Relaxed surfaces of TaCu5Ba4Pm2O14 (P4/mbm)

Miller indices refer to the conventional cell with roughly a = 5.5 Å, c = 24.0 Å. A slab's termination, or an adsorbate's site, needn't be the most stable one. Unless it was free, the lattice is the bulk crystal's, which may come from another functional.

A (100) slab (16 Ba, 20 Cu, 56 O, 8 Pm and 4 Ta atoms), relaxed in r2SCAN:
104
Lattice="5.5232 0 0 0 24.0307 0 0 0 26.8434" pbc="T T F"
O 1.107 0 8.235
O 4.357 4.536 8.167
O 1.131 7.785 8.244
O 1.131 16.246 8.244
O 4.357 19.494 8.167
Ba 0.016 2.342 9.037
Ba 0.016 21.688 9.037
O 2.928 1.896 9.213
O 2.928 22.134 9.213
Ta 2.568 0 9.344
Cu 3.001 4.326 9.336
Pm 0.025 6.104 9.292
Ba 5.482 9.806 9.287
Ba 5.482 14.225 9.287
Pm 0.025 17.926 9.292
Cu 3.001 19.705 9.336
Cu 2.54 8.002 9.383
Cu 2.73 12.015 9.412
Cu 2.54 16.029 9.383
O 2.739 10.222 9.511
O 2.739 13.808 9.511
O 4.508 0 10.317
O 1.394 4.532 10.386
O 4.154 7.624 10.422
O 4.154 16.407 10.422
O 1.394 19.498 10.386
O 4.152 4.571 10.861
O 1.382 7.577 10.894
O 1.382 16.454 10.894
O 4.152 19.46 10.861
O 1.728 0 11.006
Ta 5.434 0 11.992
O 0.064 1.964 12.003
Ba 2.798 2.381 12.031
Cu 0.08 4.33 12.04
Pm 2.765 6.066 12.028
O 5.46 10.221 11.973
Cu 5.454 12.015 11.989
O 5.46 13.81 11.973
Pm 2.765 17.965 12.028
Cu 0.08 19.701 12.04
Ba 2.798 21.65 12.031
O 0.064 22.066 12.003
Cu 5.436 7.794 12.052
Ba 2.688 9.772 12.105
Ba 2.688 14.259 12.105
Cu 5.436 16.237 12.052
O 3.888 0 13.139
O 1.534 4.536 13.314
O 3.97 7.614 13.305
O 3.97 16.417 13.305
O 1.534 19.495 13.314
O 4.296 4.536 13.531
O 1.209 7.614 13.539
O 1.209 16.416 13.539
O 4.296 19.494 13.531
O 1.126 0 13.706
Ba 5.45 9.772 14.739
Ba 5.45 14.259 14.739
O 2.826 1.964 14.841
Ba 0.036 2.381 14.814
Cu 2.841 4.33 14.805
Pm 0.003 6.066 14.817
Cu 2.675 7.794 14.792
Cu 2.675 16.237 14.792
Pm 0.003 17.964 14.817
Cu 2.841 19.701 14.805
Ba 0.036 21.65 14.814
O 2.826 22.066 14.841
Ta 2.673 0 14.852
O 2.698 10.221 14.872
Cu 2.692 12.015 14.855
O 2.698 13.81 14.872
O 4.489 0 15.839
O 1.39 4.572 15.983
O 4.144 7.578 15.951
O 4.144 16.453 15.951
O 1.39 19.459 15.983
O 1.393 7.624 16.422
O 1.393 16.407 16.422
O 1.746 0 16.528
O 4.156 4.532 16.458
O 4.156 19.498 16.458
O 5.5 10.222 17.334
O 5.5 13.808 17.334
Cu 5.491 12.015 17.433
Ta 5.33 0 17.501
Cu 0.239 4.325 17.509
Cu 5.301 8.002 17.462
Cu 5.301 16.028 17.462
Cu 0.239 19.706 17.509
O 0.166 1.896 17.631
Pm 2.786 6.104 17.553
Ba 2.72 9.806 17.558
Ba 2.72 14.225 17.558
Pm 2.786 17.927 17.553
O 0.166 22.134 17.631
Ba 2.778 2.342 17.807
Ba 2.778 21.689 17.807
O 3.869 0 18.61
O 3.892 7.785 18.601
O 3.892 16.246 18.601
O 1.595 4.536 18.677
O 1.595 19.495 18.677

A (100) slab (16 Ba, 20 Cu, 56 O, 8 Pm and 4 Ta atoms, net moment 1.8 μB), relaxed in r2SCAN with the first 42 atoms held:
104
Lattice="5.5232 0 0 0 24.0307 0 0 0 26.5797" pbc="T T F"
Ta 0 0 12.046
O 0 1.968 12.046
Ba 2.762 2.413 12.046
Cu 0 4.42 12.046
Pm 2.762 6.087 12.046
Cu 0 7.778 12.046
Ba 2.762 9.743 12.046
O 0 10.22 12.046
Cu 0 12.015 12.046
O 0 13.811 12.046
Ba 2.762 14.287 12.046
Cu 0 16.253 12.046
Pm 2.762 17.944 12.046
Cu 0 19.611 12.046
Ba 2.762 21.618 12.046
O 0 22.062 12.046
O 3.873 0 13.157
O 1.384 4.581 13.423
O 4.146 4.581 13.43
O 1.379 7.597 13.428
O 4.141 7.597 13.425
O 1.379 16.433 13.428
O 4.141 16.433 13.425
O 1.384 19.449 13.423
O 4.146 19.449 13.43
O 1.111 0 13.696
Ta 2.762 0 14.807
O 2.762 1.968 14.807
Ba 0 2.413 14.807
Cu 2.762 4.42 14.807
Pm 0 6.087 14.807
Cu 2.762 7.778 14.807
Ba 0 9.743 14.807
O 2.762 10.22 14.807
Cu 2.762 12.015 14.807
O 2.762 13.811 14.807
Ba 0 14.287 14.807
Cu 2.762 16.253 14.807
Pm 0 17.944 14.807
Cu 2.762 19.611 14.807
Ba 0 21.618 14.807
O 2.762 22.062 14.807
O 1.526 4.456 8.141
O 4.06 4.457 8.139
O 1.526 19.574 8.141
O 4.06 19.574 8.139
O 1.456 7.717 8.175
O 4.099 7.704 8.19
O 1.456 16.314 8.175
O 4.099 16.327 8.19
O 1.219 0 8.294
Ba 0.052 2.341 8.909
Ba 0.052 21.69 8.909
Pm 0.029 6.063 9.017
Pm 0.029 17.968 9.017
Ba 0.001 9.612 9.115
Ba 0.001 14.419 9.115
Cu 2.759 12.015 9.323
O 2.98 1.887 9.402
Cu 2.794 4.409 9.392
Cu 2.771 7.731 9.376
Cu 2.771 16.3 9.376
Cu 2.794 19.622 9.392
O 2.98 22.144 9.402
Ta 2.643 0 9.458
O 2.76 10.319 9.527
O 2.76 13.712 9.527
O 4.618 0 10.342
O 1.42 4.597 10.696
O 4.145 4.663 10.702
O 1.405 7.609 10.715
O 4.102 7.65 10.737
O 1.405 16.421 10.715
O 4.102 16.38 10.737
O 1.42 19.434 10.696
O 4.145 19.368 10.702
O 1.788 0 11.125
O 4.49 0 15.914
O 1.409 4.582 16.249
O 1.439 7.63 16.244
O 4.087 7.622 16.241
O 1.439 16.401 16.244
O 4.087 16.408 16.241
O 1.409 19.449 16.249
O 4.107 4.557 16.27
O 4.107 19.474 16.27
O 1.729 0 16.488
Pm 2.762 6.076 17.307
Pm 2.762 17.954 17.307
Ba 2.761 9.802 17.366
O 5.522 10.231 17.41
O 5.522 13.799 17.41
Ba 2.761 14.229 17.366
Cu 5.522 12.015 17.482
Ta 5.364 0 17.606
Ba 2.758 2.247 17.607
Cu 0.003 5.023 17.634
Cu 0.001 7.448 17.642
Cu 0.001 16.582 17.642
Cu 0.003 19.008 17.634
Ba 2.758 21.784 17.607
O 0.296 1.808 17.954
O 0.296 22.222 17.954
O 3.778 0 18.56

A (001) slab (8 Ba, 10 Cu, 28 O, 4 Pm and 2 Ta atoms, net moment 0.5 μB), relaxed in r2SCAN with the first 30 atoms held:
52
Lattice="5.5232 0 0 0 5.5232 0 0 0 37.8648" pbc="T T F"
Ba 2.762 0 12.444
Ba 0 2.762 12.444
Cu 0 0 14.41
Cu 2.762 2.762 14.41
O 1.382 1.379 14.59
O 4.144 1.382 14.59
O 1.379 4.141 14.59
O 4.141 4.144 14.59
Pm 2.762 0 16.1
Pm 0 2.762 16.1
O 1.378 1.384 17.606
O 4.139 1.378 17.606
O 1.384 4.146 17.606
O 4.146 4.139 17.606
Cu 0 0 17.768
Cu 2.762 2.762 17.768
Ba 2.762 0 19.775
Ba 0 2.762 19.775
O 0 0 20.219
O 2.762 2.762 20.219
Ta 0 0 22.187
O 1.651 1.111 22.187
O 4.412 1.651 22.187
Ta 2.762 2.762 22.187
O 1.111 3.873 22.187
O 3.873 4.412 22.187
O 0 0 24.155
O 2.762 2.762 24.155
Ba 2.762 0 24.6
Ba 0 2.762 24.6
Ba 2.762 0 7.919
Ba 0 2.762 7.919
O 0 0 8.116
O 2.762 2.762 8.116
Cu 0 0 9.949
Cu 2.762 2.762 9.949
O 0 0 11.71
O 2.762 2.762 11.71
Cu 0 0 26.561
Cu 2.762 2.762 26.561
O 1.376 1.386 26.716
O 4.137 1.376 26.716
O 1.386 4.147 26.716
O 4.147 4.137 26.716
Pm 2.762 0 28.35
Pm 0 2.762 28.35
O 1.382 1.38 29.691
O 4.143 1.382 29.691
O 1.38 4.141 29.691
O 4.141 4.143 29.691
Cu 0 0 29.981
Cu 2.762 2.762 29.981

A (101) slab (16 Ba, 20 Cu, 56 O, 8 Pm and 4 Ta atoms), relaxed in r2SCAN with the first 46 atoms held:
104
Lattice="5.5232 0 0 0 24.6572 0 0 0 28.612" pbc="T T F"
Cu 0 5.106 12.011
Ba 0 19.213 12.42
Ba 2.762 7.021 12.451
O 2.762 19.646 12.519
O 1.384 1.682 12.638
O 4.146 1.681 12.644
O 0 7.486 12.558
O 1.382 13.85 12.606
O 4.144 13.851 12.603
Cu 0 9.236 12.96
Ta 2.762 21.564 12.96
O 1.379 4.62 13.318
O 4.141 4.621 13.315
O 1.378 16.791 13.277
O 4.139 16.789 13.283
O 0 10.985 13.362
O 2.762 23.482 13.401
Ba 2.762 11.45 13.469
Ba 0 23.915 13.501
Cu 0 13.366 13.91
Cu 2.762 1.214 13.95
O 4.412 21.315 14.043
Pm 0 2.839 14.324
Pm 2.762 15.013 14.288
O 1.651 21.194 14.569
Cu 2.762 4.487 14.702
Cu 0 16.638 14.662
Ba 0 6.403 15.143
Ba 2.762 18.594 15.111
O 2.762 6.867 15.25
O 0 19.027 15.211
O 1.378 1.063 15.329
O 4.139 1.062 15.335
O 1.379 13.232 15.297
O 4.141 13.233 15.294
Cu 2.762 8.617 15.652
Ta 0 20.946 15.652
O 1.382 4.001 16.009
O 4.144 4.002 16.006
O 1.384 16.172 15.968
O 4.146 16.171 15.974
O 2.762 10.367 16.054
O 0 22.864 16.093
Ba 0 10.831 16.161
Ba 2.762 23.297 16.192
Cu 2.762 12.747 16.601
O 4.718 16.531 7.829
Cu 0.142 15.142 8.647
Pm 2.888 16.115 9.143
Cu 0.1 17.486 9.178
O 1.719 22.415 9.326
O 5.285 20.454 9.631
Ba 2.785 19.999 9.705
Ba 0.029 7.299 9.842
O 1.362 14.442 9.882
O 4.145 14.457 10.012
O 4.07 2.182 10.147
O 2.734 8.219 10.058
Ta 0.193 22.191 10.322
Cu 2.747 9.924 10.36
O 1.464 17.552 10.486
O 4.129 17.42 10.632
O 5.387 24.053 10.631
Ba 2.813 24.568 10.665
O 1.312 5.266 10.781
O 4.2 5.408 10.829
Ba 5.515 12.145 10.774
O 2.758 11.616 10.853
Cu 2.754 13.898 11.195
Cu 5.424 1.784 11.284
O 3.772 21.94 11.328
Pm 2.878 3.621 11.51
Pm 0.001 15.631 11.663
O 1.018 21.736 11.949
Cu 2.766 17.319 11.981
Cu 0.004 0.533 16.631
O 3.78 20.773 16.662
Pm 2.763 2.221 16.949
Pm 0.116 14.232 17.102
Cu 2.662 16.068 17.328
O 1.01 20.57 17.284
Cu 5.516 3.955 17.417
Ba 2.753 5.707 17.838
O 5.519 6.237 17.759
O 1.439 12.444 17.783
O 4.074 12.586 17.831
Ba 0.052 17.942 17.948
O 1.367 0.432 17.98
O 2.625 18.457 17.981
O 4.225 0.301 18.126
Cu 5.509 7.929 18.252
Ta 2.954 20.319 18.29
O 1.308 15.67 18.465
O 1.383 3.396 18.601
O 5.497 9.634 18.554
O 4.123 3.411 18.73
Ba 2.79 10.553 18.77
Ba 0.023 22.512 18.907
O 2.524 22.057 18.979
O 4.481 20.095 19.286
Cu 2.861 0.366 19.434
Pm 0.127 1.737 19.47
Cu 2.903 2.71 19.965
O 1.956 1.321 20.783
